Relaxed structures from a DFT study of the gas-phase reaction Al(CH3)3 + cyclo[NHSiH2NHSiH2] → Al(cyclo[NSiH2NHSiH2])(CH3)2 + CH4; second reactant: a molecular model of a silazane ring of two Si, surface modeled: silicon nitride

They can include metastable forms and fragments. Learned potentials proposed many of the starting structures.

The reactants' complex (1 Al, 3 C, 15 H, 2 N and 2 Si atoms, singlet), relaxed in ωB97X-D3(BJ):
23
pbc="F F F"
Al 0.174 -0.484 0.947
C -0.505 0.615 2.446
H -1.472 1.104 2.224
H 0.202 1.411 2.742
H -0.674 0.002 3.349
C 2.047 -1.112 1.078
H 2.745 -0.305 1.368
H 2.152 -1.899 1.846
H 2.428 -1.55 0.137
C -1.119 -1.736 0.116
H -1.241 -2.599 0.797
H -2.13 -1.317 -0.027
H -0.797 -2.159 -0.851
N 0.386 0.975 -0.498
H 1.038 1.634 -0.088
Si -1.176 1.598 -1.102
H -1.17 3.082 -1.119
H -2.37 1.12 -0.38
N -0.818 0.816 -2.598
H -1.387 0.582 -3.39
Si 0.76 0.313 -2.115
H 1.898 1.045 -2.724
H 1.029 -1.137 -2.158
